Relaxed structures: Fm-3m Cu(111) on P63/mmc NiSb(10-10)

11 cells of Cu(111) on 3 of NiSb(10-10), with [21-3] along [1-21-3]; the film is strained by +2.9% and −4.0% in the plane and +0.5% along its normal. The learned potential PET-MAD placed the film on the substrate, for up to three pairs of terminations. DFT then relaxed up to 6 Å on each side of the interface, with the rest of the substrate held and the rest of the film rigid, and the same atoms of each slab alone.

The interface (Cu66Ni24Sb24), relaxed in r2SCAN+rVV10:
114
Lattice="3.9148 5.1015 0 -7.8296 5.1015 0 0 0 38.4" pbc="T T F"
Sb 0.001 1.274 7.066
Sb -3.914 6.376 7.066
Sb 0.001 6.376 7.066
Ni -1.957 2.518 8.225
Ni -5.873 5.131 8.227
Ni -1.959 5.131 8.227
Ni 1.956 5.131 8.227
Ni -5.872 7.62 8.225
Ni -1.957 7.62 8.225
Sb -3.916 3.825 9.15
Sb -0.001 3.825 9.15
Sb -3.916 8.927 9.15
Sb -1.958 1.275 10.426
Sb -5.872 6.377 10.426
Sb -1.958 6.377 10.426
Ni -3.914 2.559 11.5
Ni 0 2.559 11.5
Ni -3.915 5.094 11.499
Ni -0.001 5.094 11.499
Ni -3.914 7.66 11.5
Ni -3.915 10.195 11.499
Sb -5.872 3.826 12.62
Sb -1.957 3.826 12.62
Sb 1.957 3.826 12.62
Sb 0 1.275 13.75
Sb -3.915 6.377 13.75
Sb 0 6.377 13.75
Ni -1.961 2.559 14.874
Ni 1.956 2.556 14.868
Ni -5.87 5.101 14.866
Ni -1.954 5.097 14.871
Ni 1.957 5.104 14.87
Ni -1.956 7.654 14.866
Sb -3.92 3.841 15.994
Sb 0.004 3.815 15.996
Sb -3.912 8.928 15.966
Sb -1.956 1.295 17.132
Sb -5.87 6.384 17.127
Sb -1.955 6.369 17.124
Ni 0.015 0.023 18.182
Ni 0.003 5.116 18.198
Ni -3.914 7.637 18.194
Ni -0.007 7.647 18.203
Ni 0.008 2.527 18.285
Ni -3.922 5.135 18.265
Sb 1.991 3.857 19.126
Sb -1.963 3.84 19.178
Sb -1.978 8.92 19.155
Cu 0.65 0.964 20.63
Cu -4.548 6.563 20.563
Cu -3.52 2.368 21.014
Cu -0.358 5.142 21.039
Cu 2.127 5.535 21.124
Cu -2.059 7.066 21.06
Cu -1.023 2.727 21.23
Cu -3.914 8.85 21.173
Cu -2.917 4.809 21.294
Cu 1.394 3.14 21.376
Cu -5.348 4.434 21.447
Cu -0.535 1.308 23.131
Cu 0.838 5.994 23.145
Cu -5.874 6.774 23.124
Cu -3.444 7.323 23.102
Cu -2.389 3.208 23.209
Cu -1.629 5.546 23.207
Cu -0.931 7.841 23.189
Cu 0.074 3.683 23.277
Cu 2.58 4.099 23.27
Cu -6.735 4.544 23.33
Cu -4.127 5.047 23.364
Cu -1.903 1.791 25.233
Cu 0.591 2.248 25.241
Cu -4.754 7.8 25.242
Cu -3.695 3.63 25.307
Cu -1.228 4.12 25.29
Cu 1.263 4.587 25.286
Cu 3.735 5.051 25.312
Cu -5.506 5.501 25.31
Cu -2.975 5.975 25.293
Cu -0.479 6.428 25.259
Cu -2.271 8.265 25.274
Cu -3.251 2.261 27.336
Cu -0.76 2.725 27.336
Cu 1.731 3.188 27.336
Cu -5.031 4.116 27.336
Cu -2.54 4.58 27.336
Cu -0.048 5.044 27.336
Cu 2.443 5.507 27.336
Cu -6.81 5.971 27.336
Cu -4.319 6.435 27.336
Cu -1.828 6.899 27.336
Cu -3.607 8.754 27.336
Cu -0.342 1.329 29.375
Cu -2.121 3.184 29.375
Cu 0.37 3.648 29.375
Cu 2.861 4.111 29.375
Cu -6.392 4.575 29.375
Cu -3.901 5.039 29.375
Cu -1.409 5.503 29.375
Cu 1.082 5.966 29.375
Cu -5.68 6.894 29.375
Cu -3.189 7.358 29.375
Cu -0.698 7.822 29.375
Cu -1.703 1.792 31.408
Cu 0.789 2.256 31.408
Cu -3.482 3.647 31.408
Cu -0.991 4.111 31.408
Cu 1.5 4.575 31.408
Cu -5.261 5.502 31.408
Cu -2.77 5.966 31.408
Cu -0.279 6.43 31.408
Cu -4.55 7.821 31.408
Cu -2.059 8.285 31.408
Cu -3.838 10.14 31.408

The strained slab of Fm-3m Cu(111) alone (Cu66), relaxed in r2SCAN+rVV10:
66
Lattice="3.9148 5.1015 0 -7.8296 5.1015 0 0 0 24" pbc="T T F"
Cu -1.027 2.719 6.88
Cu 1.464 3.183 6.881
Cu -5.298 4.11 6.88
Cu -2.807 4.574 6.88
Cu -0.316 5.038 6.88
Cu 2.176 5.502 6.881
Cu -7.077 5.965 6.88
Cu -4.585 6.429 6.881
Cu -2.095 6.893 6.88
Cu 0.397 7.356 6.88
Cu -3.874 8.748 6.881
Cu -0.6 1.337 8.918
Cu -2.38 3.192 8.918
Cu 0.111 3.657 8.919
Cu 2.602 4.12 8.919
Cu -6.651 4.584 8.919
Cu -4.16 5.048 8.919
Cu -1.669 5.511 8.919
Cu 0.822 5.975 8.918
Cu -5.94 6.904 8.918
Cu -3.448 7.367 8.919
Cu -0.957 7.83 8.918
Cu -1.946 1.809 10.967
Cu 0.546 2.273 10.967
Cu -3.725 3.664 10.967
Cu -1.234 4.128 10.967
Cu 1.257 4.592 10.967
Cu 3.749 5.055 10.967
Cu -5.504 5.519 10.967
Cu -3.013 5.983 10.967
Cu -0.522 6.447 10.967
Cu -4.793 7.838 10.967
Cu -2.301 8.302 10.967
Cu -3.287 2.281 13.02
Cu -0.796 2.744 13.02
Cu 1.695 3.208 13.02
Cu -5.067 4.136 13.02
Cu -2.575 4.6 13.02
Cu -0.084 5.063 13.02
Cu 2.407 5.527 13.02
Cu -6.846 5.991 13.02
Cu -4.355 6.455 13.02
Cu -1.864 6.918 13.02
Cu -3.643 8.773 13.02
Cu -0.377 1.348 15.058
Cu -2.157 3.203 15.058
Cu 0.334 3.667 15.058
Cu 2.826 4.131 15.058
Cu -6.428 4.595 15.058
Cu -3.936 5.058 15.058
Cu -1.445 5.522 15.058
Cu 1.046 5.986 15.058
Cu -5.716 6.914 15.058
Cu -3.225 7.377 15.058
Cu -0.733 7.841 15.058
Cu -1.738 1.812 17.092
Cu 0.753 2.276 17.092
Cu -3.518 3.667 17.092
Cu -1.027 4.131 17.092
Cu 1.465 4.594 17.092
Cu -5.297 5.522 17.092
Cu -2.806 5.986 17.092
Cu -0.315 6.45 17.092
Cu -4.586 7.841 17.092
Cu -2.094 8.305 17.092
Cu -3.874 10.16 17.092
